Relaxed surfaces of CoP (Pnma)

Miller indices refer to the conventional cell with roughly a = 5.0 Å, b = 3.3 Å, c = 5.5 Å. A slab's termination, or an adsorbate's site, needn't be the most stable one. Unless it was free, the lattice is the bulk crystal's, which may come from another functional.

A (011) slab with C added as an adsorbate (1 C, 12 Co and 12 P atoms), relaxed in RPBE with the first 14 atoms held:
25
Lattice="5.0994 0 0 0 6.4766 0 0 0 21.5664" pbc="T T F"
P 3.492 0.733 5.8
P 4.157 3.972 5.8
Co 5.072 2.061 6.736
Co 2.577 5.299 6.736
Co 2.618 2.637 6.915
Co 5.031 5.876 6.915
P 1.612 0.728 7.491
P 0.938 3.966 7.491
P 4.08 2.404 8.634
P 3.57 5.642 8.634
Co 5.072 0.566 9.475
Co 2.577 3.805 9.475
Co 2.523 1.003 9.591
Co 0.027 4.241 9.591
P 0.971 2.393 10.375
P 1.546 5.652 10.445
P 4.217 0.932 11.624
P 3.484 4.222 11.58
Co 2.555 2.303 11.913
Co 0.032 5.494 12.029
Co 0.084 2.81 12.3
Co 2.499 6.091 12.327
C 1.706 3.084 13.447
P 1.284 1.397 13.667
P 1.297 4.772 13.724

A (011) slab with C added as an adsorbate (1 C, 12 Co and 12 P atoms), relaxed in RPBE with the first 14 atoms held:
25
Lattice="5.0994 0 0 0 6.4766 0 0 0 21.5664" pbc="T T F"
P 3.492 0.733 5.8
P 4.157 3.972 5.8
Co 5.072 2.061 6.736
Co 2.577 5.299 6.736
Co 2.618 2.637 6.915
Co 5.031 5.876 6.915
P 1.612 0.728 7.491
P 0.938 3.966 7.491
P 4.08 2.404 8.634
P 3.57 5.642 8.634
Co 5.072 0.566 9.475
Co 2.577 3.805 9.475
Co 2.523 1.003 9.591
Co 0.027 4.241 9.591
P 1.007 2.396 10.367
P 1.535 5.637 10.451
P 4.167 0.971 11.59
P 3.442 4.233 11.617
Co 2.449 2.334 12.077
Co 0.058 5.598 12.095
Co 5.091 2.896 12.16
Co 2.584 6.111 12.247
C 1.024 1.973 13.476
P 1.113 0.241 13.74
P 1.467 3.631 13.757

A (011) slab (12 Co and 12 P atoms), relaxed in RPBE with the first 14 atoms held:
24
Lattice="5.0994 0 0 0 6.4766 0 0 0 21.5664" pbc="T T F"
P 3.492 0.733 5.8
P 4.157 3.972 5.8
Co 5.072 2.061 6.736
Co 2.577 5.299 6.736
Co 2.618 2.637 6.915
Co 5.031 5.876 6.915
P 1.612 0.728 7.491
P 0.938 3.966 7.491
P 4.08 2.404 8.634
P 3.57 5.642 8.634
Co 5.072 0.566 9.475
Co 2.577 3.805 9.475
Co 2.523 1.003 9.591
Co 0.027 4.241 9.591
P 1.019 2.403 10.434
P 1.53 5.642 10.434
P 4.163 0.848 11.577
P 3.487 4.086 11.577
Co 2.48 2.176 12.152
Co 0.07 5.415 12.152
Co 0.027 2.752 12.336
Co 2.523 5.99 12.336
P 0.941 0.843 13.273
P 1.609 4.081 13.273

A (011) slab with CH3 added as an adsorbate (1 C, 12 Co, 3 H and 12 P atoms), relaxed in RPBE with the first 14 atoms held:
28
Lattice="5.0994 0 0 0 6.4766 0 0 0 21.5664" pbc="T T F"
P 3.492 0.733 5.8
P 4.157 3.972 5.8
Co 5.072 2.061 6.736
Co 2.577 5.299 6.736
Co 2.618 2.637 6.915
Co 5.031 5.876 6.915
P 1.612 0.728 7.491
P 0.938 3.966 7.491
P 4.08 2.404 8.634
P 3.57 5.642 8.634
Co 5.072 0.566 9.475
Co 2.577 3.805 9.475
Co 2.523 1.003 9.591
Co 0.027 4.241 9.591
P 1.013 2.396 10.415
P 1.53 5.648 10.415
P 4.182 0.856 11.572
P 3.537 4.104 11.551
Co 2.494 2.207 12.113
Co 0.088 5.432 12.164
Co 0.035 2.746 12.321
Co 2.531 6.003 12.304
P 1.619 4.077 13.196
P 0.963 0.858 13.294
C 2.006 4.072 15.015
H 3.09 4.145 15.165
H 1.635 3.135 15.452
H 1.512 4.934 15.482
